Relaxed structures from a DFT study of the Σ5 (310)[001] symmetric tilt grain boundary in β-Sn

They can include metastable forms and reference structures, such as a clean host or a free molecule. Learned potentials proposed many of the starting structures, and made any amorphous part.

One form of the boundary (Sn92), relaxed in r2SCAN:
92
Lattice="9.5659 0 0 1.5943 9.3024 0 0 0 29.1229" pbc="T T T"
Sn 8.35 0.929 0.744
Sn 1.975 0.916 0.794
Sn 5.154 0.92 0.814
Sn 7.406 7.418 1.632
Sn 10.744 7.419 1.59
Sn 4.256 7.404 1.741
Sn 10.014 4.604 2.426
Sn 3.62 4.485 2.551
Sn 6.819 4.584 2.599
Sn 1.388 1.989 3.642
Sn 4.635 1.89 3.687
Sn 7.858 1.94 3.673
Sn 8.953 8.336 4.078
Sn 4.567 8.504 4.515
Sn 9.699 5.678 5.142
Sn 3.178 5.695 5.213
Sn 6.226 5.696 5.27
Sn 1.861 8.524 5.884
Sn 7.022 8.339 6.363
Sn 8.125 1.897 6.747
Sn 4.895 1.943 6.774
Sn 1.792 1.994 6.75
Sn 9.127 4.536 7.809
Sn 2.742 4.616 7.937
Sn 5.937 4.547 7.952
Sn 2.114 7.46 8.678
Sn 5.213 7.423 8.837
Sn 8.55 7.384 8.795
Sn 1.231 0.95 9.634
Sn 7.602 0.917 9.624
Sn 4.406 0.927 9.68
Sn 3.598 3.684 10.707
Sn 6.805 3.668 10.704
Sn 9.976 3.718 10.65
Sn 1.155 6.539 11.511
Sn 7.485 6.546 11.496
Sn 4.326 6.504 11.591
Sn 1.943 0.006 12.464
Sn 5.125 0.007 12.522
Sn 9.903 9.299 12.496
Sn 9.095 2.806 13.389
Sn 2.705 2.765 13.504
Sn 5.934 2.773 13.48
Sn 2.02 5.627 14.274
Sn 5.202 5.606 14.339
Sn 8.392 5.623 14.286
Sn 2.811 8.374 15.306
Sn 6.006 8.383 15.376
Sn 9.185 8.386 15.355
Sn 0.416 1.883 16.152
Sn 3.754 1.884 16.194
Sn 6.904 1.898 16.303
Sn 1.146 4.698 16.988
Sn 7.54 4.818 17.112
Sn 4.341 4.719 17.16
Sn 9.773 7.314 18.203
Sn 3.302 7.363 18.235
Sn 6.525 7.412 18.249
Sn 2.207 0.966 18.639
Sn 6.593 0.799 19.076
Sn 1.461 3.625 19.703
Sn 4.934 3.607 19.832
Sn 7.982 3.607 19.775
Sn 9.299 0.779 20.446
Sn 4.138 0.963 20.924
Sn 9.368 7.309 21.311
Sn 3.035 7.405 21.308
Sn 6.265 7.36 21.335
Sn 2.033 4.766 22.37
Sn 8.418 4.687 22.498
Sn 5.223 4.756 22.513
Sn 9.046 1.842 23.239
Sn 2.61 1.918 23.356
Sn 5.947 1.879 23.399
Sn 3.558 8.386 24.185
Sn 6.754 8.375 24.242
Sn 9.929 8.353 24.195
Sn 1.185 5.584 25.212
Sn 4.356 5.635 25.265
Sn 7.563 5.618 25.269
Sn 3.675 2.757 26.058
Sn 10.006 2.763 26.072
Sn 6.834 2.798 26.153
Sn 9.217 9.297 27.026
Sn 1.257 0.003 27.057
Sn 6.035 9.295 27.084
Sn 2.065 6.497 27.951
Sn 5.227 6.529 28.041
Sn 8.456 6.538 28.066
Sn 2.768 3.679 28.847
Sn 9.14 3.676 28.836
Sn 5.958 3.697 28.9

One form of the boundary (Sn104), relaxed in r2SCAN:
104
Lattice="9.5659 0 0 1.5943 9.3024 0 0 0 32.8773" pbc="T T T"
Sn 1.152 0.883 0.406
Sn 4.36 0.894 0.449
Sn 7.549 0.901 0.462
Sn 1.973 7.439 1.458
Sn 5.167 7.43 1.513
Sn 8.342 7.428 1.5
Sn 2.789 4.621 2.229
Sn 9.031 4.618 2.281
Sn 5.879 4.6 2.393
Sn 2.011 1.837 3.138
Sn 5.19 1.702 3.257
Sn 8.386 1.798 3.276
Sn 1.488 8.46 4.349
Sn 4.582 8.523 4.342
Sn 7.829 8.405 4.373
Sn 10.492 5.559 4.779
Sn 6.116 5.722 5.185
Sn 1.723 2.922 5.848
Sn 4.765 2.928 5.907
Sn 7.813 2.921 5.945
Sn 3.414 5.738 6.603
Sn 8.563 5.559 7.07
Sn 1.73 8.425 7.437
Sn 4.965 8.521 7.443
Sn 8.073 8.48 7.457
Sn 1.157 1.758 8.504
Sn 4.34 1.843 8.618
Sn 7.538 1.779 8.627
Sn 3.66 4.666 9.413
Sn 10.098 4.59 9.518
Sn 6.77 4.63 9.56
Sn 10.776 7.426 10.293
Sn 4.406 7.466 10.312
Sn 7.576 7.453 10.345
Sn 2.001 0.933 11.347
Sn 5.192 0.913 11.373
Sn 8.41 0.873 11.377
Sn 9.12 3.73 12.24
Sn 2.795 3.719 12.283
Sn 5.956 3.702 12.34
Sn 1.953 6.516 13.134
Sn 5.137 6.536 13.13
Sn 8.341 6.531 13.155
Sn 1.114 0.004 14.115
Sn 4.278 0.013 14.137
Sn 7.478 0.013 14.121
Sn 3.543 2.794 15.114
Sn 6.742 2.792 15.124
Sn 9.936 2.789 15.063
Sn 7.548 5.626 15.92
Sn 1.179 5.587 15.989
Sn 4.394 5.599 15.965
Sn 10.008 8.419 16.845
Sn 3.611 8.402 16.901
Sn 6.8 8.408 16.888
Sn 2.818 1.874 17.938
Sn 9.187 1.863 17.896
Sn 5.994 1.872 17.951
Sn 2.129 4.684 18.72
Sn 8.371 4.681 18.668
Sn 5.282 4.703 18.832
Sn 9.149 7.465 19.577
Sn 2.774 7.504 19.715
Sn 5.97 7.6 19.695
Sn 6.578 0.78 20.78
Sn 9.672 0.842 20.788
Sn 3.331 0.897 20.812
Sn 0.668 3.744 21.218
Sn 5.044 3.58 21.623
Sn 6.395 6.374 22.346
Sn 9.437 6.38 22.287
Sn 3.347 6.382 22.383
Sn 7.746 3.565 23.042
Sn 2.597 3.743 23.509
Sn 3.088 0.823 23.896
Sn 6.195 0.782 23.881
Sn 9.43 0.878 23.875
Sn 10.003 7.545 24.942
Sn 3.622 7.524 25.065
Sn 6.82 7.459 25.057
Sn 7.5 4.636 25.852
Sn 1.062 4.712 25.956
Sn 4.39 4.673 25.999
Sn 0.384 1.877 26.732
Sn 3.584 1.85 26.784
Sn 6.754 1.836 26.751
Sn 2.75 8.43 27.816
Sn 5.968 8.39 27.812
Sn 9.159 8.37 27.786
Sn 2.04 5.573 28.679
Sn 8.365 5.584 28.721
Sn 5.204 5.6 28.779
Sn 2.819 2.771 29.594
Sn 6.023 2.766 29.568
Sn 9.208 2.787 29.573
Sn 3.683 9.29 30.56
Sn 6.882 9.29 30.576
Sn 10.046 9.299 30.553
Sn 1.225 6.513 31.502
Sn 4.418 6.511 31.562
Sn 7.617 6.509 31.553
Sn 3.613 3.677 32.359
Sn 6.767 3.703 32.403
Sn 9.981 3.716 32.428

One form of the boundary (Sn36), relaxed in r2SCAN:
{"group": "C222_1", "cell": {"a": 3.189, "b": 18.605, "c": 33.644}, "sites": [["Sn", "4a", 0.1677, 0, 0.5], ["Sn", "4b", 0, 0.1584, 0.75], ["Sn", "8c", 0.0394, 0.458, 0.7968], ["Sn", "8c", 0.071, 0.0496, 0.9165], ["Sn", "8c", 0.0743, 0.3529, 0.9687], ["Sn", "8c", 0.1186, 0.2533, 0.1316], ["Sn", "8c", 0.1531, 0.4034, 0.6158], ["Sn", "8c", 0.1786, 0.1001, 0.6672], ["Sn", "8c", 0.198, 0.3028, 0.4489], ["Sn", "8c", 0.2203, 0.1987, 0.2904]]}

One form of the boundary (Sn36), relaxed in r2SCAN:
{"group": "C222_1", "cell": {"a": 3.189, "b": 18.605, "c": 33.645}, "sites": [["Sn", "4a", 0.1677, 0, 0], ["Sn", "4b", 0, 0.1584, 0.75], ["Sn", "8c", 0.0393, 0.458, 0.7032], ["Sn", "8c", 0.071, 0.0496, 0.5835], ["Sn", "8c", 0.0742, 0.3529, 0.5313], ["Sn", "8c", 0.1186, 0.2533, 0.3684], ["Sn", "8c", 0.1531, 0.4034, 0.8842], ["Sn", "8c", 0.1787, 0.1001, 0.8328], ["Sn", "8c", 0.1979, 0.3028, 0.0511], ["Sn", "8c", 0.2204, 0.1987, 0.2096]]}

One form of the boundary (Sn98), relaxed in r2SCAN:
98
Lattice="9.5659 0 0 4.783 9.3024 0 0 0 31.0702" pbc="T T T"
Sn 4.474 5.949 0.396
Sn 7.674 5.958 0.399
Sn 10.85 5.962 0.434
Sn 3.639 3.211 1.475
Sn 6.849 3.21 1.458
Sn 10.032 3.215 1.485
Sn 4.476 0.379 2.24
Sn 1.289 0.425 2.415
Sn 7.661 0.42 2.378
Sn 5.292 6.871 3.179
Sn 8.462 6.892 3.217
Sn 11.653 6.89 3.211
Sn 9.269 4.144 4.308
Sn 2.931 4.155 4.331
Sn 6.111 4.156 4.271
Sn 5.334 1.312 5.068
Sn 8.453 1.301 5.153
Sn 2.124 1.392 5.166
Sn 4.575 7.782 5.987
Sn 7.738 7.922 6.017
Sn 10.912 7.718 6.052
Sn 3.336 5.287 7.144
Sn 6.545 5.263 7.142
Sn 9.648 5.164 7.211
Sn 10.538 2.342 7.848
Sn 5.414 2.441 7.8
Sn 4.906 8.92 8.682
Sn 11.399 9.041 8.663
Sn 8.249 8.902 8.775
Sn 7.937 2.552 9.485
Sn 3.245 2.389 9.82
Sn 3.258 5.33 10.236
Sn 6.437 5.276 10.241
Sn 9.697 5.421 10.289
Sn 7.499 7.838 11.436
Sn 4.335 7.97 11.435
Sn 10.728 8.044 11.375
Sn 5.084 1.496 12.237
Sn 8.284 1.508 12.28
Sn 1.814 1.417 12.361
Sn 5.934 4.273 13.089
Sn 9.149 4.282 13.097
Sn 2.734 4.284 13.161
Sn 5.121 7.014 14.231
Sn 8.328 7.012 14.228
Sn 11.494 7.029 14.196
Sn 4.286 0.571 14.985
Sn 7.502 0.537 15.09
Sn 1.113 0.516 15.179
Sn 6.675 3.344 15.934
Sn 9.875 3.354 15.931
Sn 3.499 3.341 15.969
Sn 4.317 6.087 17.02
Sn 7.5 6.093 16.993
Sn 10.71 6.091 17.01
Sn 9.873 8.924 17.775
Sn 6.688 8.882 17.913
Sn 13.06 8.877 17.95
Sn 2.696 2.412 18.747
Sn 9.057 2.432 18.714
Sn 5.887 2.41 18.752
Sn 8.238 5.147 19.806
Sn 5.08 5.158 19.843
Sn 11.418 5.148 19.866
Sn 9.015 7.99 20.604
Sn 12.225 7.911 20.701
Sn 5.896 8.001 20.688
Sn 9.774 1.52 21.522
Sn 6.611 1.381 21.552
Sn 3.437 1.585 21.587
Sn 7.804 4.039 22.677
Sn 11.013 4.016 22.679
Sn 4.701 4.139 22.746
Sn 8.935 6.862 23.335
Sn 3.811 6.961 23.383
Sn 2.95 0.262 24.199
Sn 9.442 0.383 24.217
Sn 6.099 0.4 24.31
Sn 6.412 6.751 25.02
Sn 11.104 6.913 25.355
Sn 4.652 3.881 25.824
Sn 7.912 4.026 25.776
Sn 11.091 3.973 25.771
Sn 3.621 1.259 26.91
Sn 10.014 1.332 26.97
Sn 6.85 1.464 26.972
Sn 6.065 7.794 27.815
Sn 9.265 7.806 27.772
Sn 12.535 7.886 27.897
Sn 5.2 5.021 28.632
Sn 8.414 5.029 28.624
Sn 11.615 5.018 28.696
Sn 2.855 2.273 29.732
Sn 6.021 2.29 29.763
Sn 9.228 2.289 29.766
Sn 10.063 8.732 30.521
Sn 6.847 8.766 30.625
Sn 13.236 8.786 30.715

One form of the boundary (Sn32), relaxed in r2SCAN:
{"group": "P2_1/c", "cell": {"a": 3.189, "b": 30.362, "c": 9.438, "beta": 99.73}, "sites": [["Sn", "4e", 0.0201, 0.0788, 0.7479], ["Sn", "4e", 0.1123, 0.6048, 0.4506], ["Sn", "4e", 0.1852, 0.1707, 0.6386], ["Sn", "4e", 0.3028, 0.5136, 0.3485], ["Sn", "4e", 0.3047, 0.1392, 0.3448], ["Sn", "4e", 0.3467, 0.6982, 0.5481], ["Sn", "4e", 0.3906, 0.2315, 0.2274], ["Sn", "4e", 0.4093, 0.5466, 0.0493]]}

The cleaved cell (Sn92), relaxed in r2SCAN:
92
Lattice="9.5659 0 0 1.5943 9.3024 0 0 0 42.1229" pbc="T T F"
Sn 2.304 4.343 7.118
Sn 5.428 4.3 7.179
Sn 8.624 4.279 7.199
Sn 8.73 7.095 8.25
Sn 2.344 7.088 8.257
Sn 5.567 7.06 8.298
Sn 3.953 0.69 9.039
Sn 0.771 0.671 9.093
Sn 7.11 0.676 9.096
Sn 10.161 3.608 9.719
Sn 3.741 3.59 9.751
Sn 6.914 3.592 9.795
Sn 10.49 6.398 10.808
Sn 4.124 6.381 10.866
Sn 7.315 6.403 10.884
Sn 3.685 9.227 11.703
Sn 6.846 9.248 11.705
Sn 10.041 9.208 11.742
Sn 8.982 2.759 12.454
Sn 5.849 2.698 12.697
Sn 2.609 2.642 12.863
Sn 2.102 5.556 13.493
Sn 5.286 5.538 13.582
Sn 8.485 5.523 13.588
Sn 2.794 8.304 14.563
Sn 6.023 8.331 14.624
Sn 9.179 8.327 14.615
Sn 0.545 1.884 15.268
Sn 7.036 1.88 15.439
Sn 3.898 1.839 15.46
Sn 1.274 4.651 16.259
Sn 4.431 4.691 16.415
Sn 7.636 4.773 16.405
Sn 9.744 7.21 17.441
Sn 3.273 7.289 17.478
Sn 6.489 7.341 17.472
Sn 2.208 0.902 17.819
Sn 6.651 0.736 18.21
Sn 8.023 3.537 19.042
Sn 1.504 3.557 18.973
Sn 4.998 3.58 19.078
Sn 9.324 0.74 19.674
Sn 4.175 0.939 20.052
Sn 3.08 7.339 20.533
Sn 9.406 7.283 20.519
Sn 6.304 7.357 20.566
Sn 2.041 4.744 21.628
Sn 5.249 4.742 21.749
Sn 8.421 4.681 21.746
Sn 9.168 1.842 22.47
Sn 2.754 1.908 22.552
Sn 6.048 1.876 22.608
Sn 3.569 8.396 23.397
Sn 9.929 8.369 23.407
Sn 6.77 8.387 23.45
Sn 1.287 5.65 24.471
Sn 4.438 5.696 24.493
Sn 7.666 5.671 24.516
Sn 3.65 2.815 25.293
Sn 9.969 2.82 25.338
Sn 6.807 2.826 25.383
Sn 1.395 0.087 26.269
Sn 4.587 0.066 26.283
Sn 7.756 0.068 26.28
Sn 5.281 6.596 27.237
Sn 2.074 6.602 27.253
Sn 8.458 6.591 27.302
Sn 2.86 3.764 28.052
Sn 6.08 3.81 28.144
Sn 9.216 3.752 28.104
Sn 1.997 0.989 29.085
Sn 5.205 0.981 29.127
Sn 8.364 0.941 29.158
Sn 1.447 7.541 30.108
Sn 4.589 7.526 30.06
Sn 7.783 7.528 30.155
Sn 10.027 4.761 30.75
Sn 3.617 4.663 30.791
Sn 6.804 4.783 31.029
Sn 4.7 2.112 31.92
Sn 1.366 2.029 31.956
Sn 7.802 1.974 32.053
Sn 4.896 8.908 32.665
Sn 8.497 8.509 32.911
Sn 1.945 8.274 32.962
Sn 9.43 5.499 33.54
Sn 3.04 5.481 33.564
Sn 6.175 5.484 33.881
Sn 1.596 3.095 34.733
Sn 4.762 2.948 34.789
Sn 7.996 3.115 34.818
Sn 6.462 8.189 35.005

The cleaved cell (Sn92), relaxed in r2SCAN:
92
Lattice="9.5659 0 0 1.5943 9.3024 0 0 0 42.1229" pbc="T T F"
Sn 7.134 4.562 6.677
Sn 9.274 6.743 7.071
Sn 4.342 6.554 7.199
Sn 2.058 8.726 7.159
Sn 6.825 8.286 7.413
Sn 8.342 1.908 7.911
Sn 5.214 1.781 8.386
Sn 2.127 1.88 8.402
Sn 2.696 4.721 9.135
Sn 9.145 4.563 9.187
Sn 5.849 4.646 9.373
Sn 1.981 7.595 9.915
Sn 5.178 7.546 10.038
Sn 8.33 7.467 10.056
Sn 7.564 1.042 10.761
Sn 1.14 1.031 11.091
Sn 4.309 0.997 11.118
Sn 3.481 3.812 11.929
Sn 6.735 3.676 12.07
Sn 9.883 3.769 12.071
Sn 1.154 6.606 12.796
Sn 4.36 6.532 12.861
Sn 7.52 6.528 12.896
Sn 1.943 0.012 13.826
Sn 5.124 0.008 13.902
Sn 8.253 0.037 13.857
Sn 2.735 2.835 14.792
Sn 5.921 2.803 14.846
Sn 9.101 2.821 14.794
Sn 1.908 5.66 15.575
Sn 5.122 5.634 15.658
Sn 8.309 5.622 15.661
Sn 2.814 8.358 16.65
Sn 6.009 8.405 16.727
Sn 9.186 8.386 16.676
Sn 9.875 1.827 17.512
Sn 3.654 1.883 17.508
Sn 6.804 1.865 17.686
Sn 1.205 4.632 18.337
Sn 4.366 4.712 18.501
Sn 7.563 4.782 18.492
Sn 9.673 7.223 19.486
Sn 3.197 7.32 19.568
Sn 6.406 7.333 19.577
Sn 2.169 0.915 19.978
Sn 6.625 0.732 20.48
Sn 1.386 3.553 21.062
Sn 7.927 3.568 21.147
Sn 4.89 3.549 21.153
Sn 9.324 0.747 21.897
Sn 4.102 0.916 22.237
Sn 9.39 7.23 22.598
Sn 3.053 7.349 22.624
Sn 6.301 7.318 22.656
Sn 1.963 4.74 23.695
Sn 5.203 4.741 23.797
Sn 8.36 4.649 23.867
Sn 2.741 1.946 24.733
Sn 6.054 1.865 24.701
Sn 9.191 1.856 24.689
Sn 3.525 8.426 25.537
Sn 6.726 8.382 25.527
Sn 9.893 8.367 25.484
Sn 4.34 5.651 26.501
Sn 1.197 5.636 26.593
Sn 7.525 5.664 26.664
Sn 6.815 2.798 27.433
Sn 3.652 2.826 27.458
Sn 9.972 2.809 27.51
Sn 4.446 0.026 28.329
Sn 7.632 0.006 28.297
Sn 1.266 0.034 28.409
Sn 5.247 6.538 29.257
Sn 2.147 6.51 29.381
Sn 8.548 6.533 29.354
Sn 6.022 3.776 30.198
Sn 2.88 3.75 30.335
Sn 9.216 3.73 30.391
Sn 5.237 0.991 31.124
Sn 2.032 0.93 31.231
Sn 8.335 0.882 31.169
Sn 6.877 7.417 31.76
Sn 1.292 7.522 32.022
Sn 7.113 4.341 32.971
Sn 0.881 4.463 33.043
Sn 3.976 4.628 33.01
Sn 4.097 7.7 33.004
Sn 0.82 1.657 33.93
Sn 4.443 1.795 33.852
Sn 7.43 1.566 33.956
Sn 8.692 6.732 34.048
Sn 2.729 0.048 35.446

The cleaved cell (Sn92), relaxed in r2SCAN under constraints:
92
Lattice="9.5659 0 0 1.5943 9.3024 0 0 0 42.1229" pbc="T T F"
Sn 7.74 6.684 6.227
Sn 6.931 1.825 7.173
Sn 9.925 2.53 7.195
Sn 6.104 4.67 7.583
Sn 9.934 5.465 7.71
Sn 3.348 5.63 7.919
Sn 7.258 8.514 8.48
Sn 4.226 8.29 8.856
Sn 10.543 8.316 8.901
Sn 2.02 1.804 9.583
Sn 8.417 1.976 9.832
Sn 5.142 1.945 9.853
Sn 2.807 4.65 10.641
Sn 6.076 4.752 10.568
Sn 9.247 4.773 10.56
Sn 8.253 7.554 11.271
Sn 5.123 7.43 11.527
Sn 1.974 7.435 11.573
Sn 1.121 0.951 12.421
Sn 7.447 0.923 12.498
Sn 4.275 0.893 12.557
Sn 3.524 3.713 13.423
Sn 6.705 3.748 13.401
Sn 9.872 3.721 13.405
Sn 4.371 6.527 14.306
Sn 7.563 6.539 14.307
Sn 10.673 6.522 14.291
Sn 5.125 0.007 15.287
Sn 3.506 9.282 15.268
Sn 9.903 9.299 15.261
Sn 5.934 2.773 16.245
Sn 9.095 2.806 16.154
Sn 2.705 2.765 16.269
Sn 2.02 5.627 17.039
Sn 5.202 5.606 17.104
Sn 8.392 5.623 17.051
Sn 2.811 8.374 18.071
Sn 6.006 8.383 18.14
Sn 9.185 8.386 18.12
Sn 0.416 1.883 18.916
Sn 3.754 1.884 18.958
Sn 6.904 1.898 19.068
Sn 1.146 4.698 19.753
Sn 4.341 4.719 19.925
Sn 7.54 4.818 19.877
Sn 9.773 7.314 20.968
Sn 3.302 7.363 21
Sn 6.525 7.412 21.014
Sn 2.207 0.966 21.404
Sn 6.593 0.799 21.841
Sn 1.461 3.625 22.468
Sn 7.982 3.607 22.539
Sn 4.934 3.607 22.597
Sn 9.299 0.779 23.21
Sn 4.138 0.963 23.689
Sn 9.368 7.309 24.076
Sn 3.035 7.405 24.073
Sn 6.265 7.36 24.1
Sn 2.033 4.766 25.135
Sn 8.418 4.687 25.263
Sn 5.223 4.756 25.278
Sn 9.046 1.842 26.004
Sn 2.61 1.918 26.121
Sn 5.947 1.879 26.163
Sn 3.558 8.386 26.95
Sn 6.754 8.375 27.007
Sn 9.929 8.353 26.96
Sn 1.185 5.584 27.977
Sn 4.356 5.635 28.03
Sn 7.563 5.618 28.033
Sn 3.675 2.757 28.823
Sn 10.006 2.763 28.837
Sn 6.834 2.798 28.917
Sn 1.257 0.003 29.822
Sn 6.035 9.295 29.848
Sn 9.217 9.297 29.791
Sn 2.246 6.51 30.75
Sn 5.382 6.491 30.834
Sn 8.564 6.522 30.888
Sn 2.856 3.696 31.6
Sn 6.049 3.686 31.656
Sn 9.353 3.721 31.994
Sn 2.815 0.797 32.358
Sn 8.399 0.906 32.493
Sn 10.517 7.416 33.299
Sn 5.615 1.198 33.439
Sn 4.028 7.246 33.462
Sn 7.13 7.408 33.455
Sn 3.526 4.452 34.366
Sn 7.225 4.593 34.37
Sn 10.15 4.871 34.726
Sn 5.435 2.849 35.896

The cleaved cell (Sn92), relaxed in r2SCAN under constraints:
92
Lattice="9.5659 0 0 1.5943 9.3024 0 0 0 42.1229" pbc="T T F"
Sn 6.655 5.294 6.511
Sn 9.187 6.648 7.447
Sn 4.113 6.672 7.405
Sn 1.843 8.726 7.397
Sn 6.681 8.308 7.683
Sn 8.031 1.783 8.203
Sn 1.937 1.926 8.483
Sn 4.979 1.964 8.477
Sn 9.39 4.246 9.175
Sn 6.068 4.706 9.374
Sn 2.905 4.716 9.456
Sn 1.976 7.595 10.167
Sn 5.144 7.488 10.294
Sn 8.312 7.494 10.296
Sn 7.659 0.956 11.062
Sn 4.436 0.963 11.22
Sn 1.272 1.018 11.253
Sn 9.881 3.775 12.133
Sn 3.534 3.719 12.219
Sn 6.724 3.667 12.182
Sn 1.179 6.541 13.001
Sn 4.35 6.485 13.095
Sn 7.51 6.505 13.056
Sn 5.125 0.007 14.031
Sn 3.551 9.274 14.015
Sn 9.903 9.299 14.004
Sn 9.095 2.806 14.898
Sn 2.705 2.765 15.013
Sn 5.934 2.773 14.988
Sn 2.02 5.627 15.783
Sn 5.202 5.606 15.847
Sn 8.392 5.623 15.794
Sn 2.811 8.374 16.814
Sn 6.006 8.383 16.884
Sn 9.185 8.386 16.864
Sn 0.416 1.883 17.66
Sn 3.754 1.884 17.702
Sn 6.904 1.898 17.811
Sn 1.146 4.698 18.496
Sn 7.54 4.818 18.621
Sn 4.341 4.719 18.669
Sn 9.773 7.314 19.712
Sn 3.302 7.363 19.743
Sn 6.525 7.412 19.757
Sn 2.207 0.966 20.148
Sn 6.593 0.799 20.585
Sn 1.461 3.625 21.212
Sn 4.934 3.607 21.34
Sn 7.982 3.607 21.283
Sn 9.299 0.779 21.954
Sn 4.138 0.963 22.433
Sn 9.368 7.309 22.82
Sn 3.035 7.405 22.817
Sn 6.265 7.36 22.844
Sn 2.033 4.766 23.878
Sn 8.418 4.687 24.007
Sn 5.223 4.756 24.022
Sn 9.046 1.842 24.748
Sn 2.61 1.918 24.864
Sn 5.947 1.879 24.907
Sn 3.558 8.386 25.694
Sn 9.929 8.353 25.704
Sn 6.754 8.375 25.75
Sn 1.185 5.584 26.72
Sn 4.356 5.635 26.774
Sn 7.563 5.618 26.777
Sn 3.675 2.757 27.566
Sn 10.006 2.763 27.581
Sn 6.834 2.798 27.661
Sn 9.217 9.297 28.534
Sn 1.257 0.003 28.566
Sn 6.035 9.295 28.592
Sn 2.098 6.48 29.537
Sn 5.207 6.536 29.522
Sn 8.515 6.49 29.5
Sn 5.986 3.768 30.421
Sn 2.832 3.71 30.456
Sn 9.195 3.692 30.531
Sn 5.262 0.975 31.347
Sn 2.066 0.888 31.384
Sn 8.366 0.861 31.392
Sn 7.006 7.403 31.977
Sn 1.363 7.501 32.21
Sn 7.232 4.323 33.133
Sn 4.051 4.592 33.124
Sn 0.955 4.426 33.168
Sn 4.189 7.664 33.151
Sn 0.874 1.63 34.094
Sn 4.489 1.786 34.07
Sn 7.476 1.563 34.178
Sn 8.813 6.716 34.255
Sn 2.761 0.003 35.612
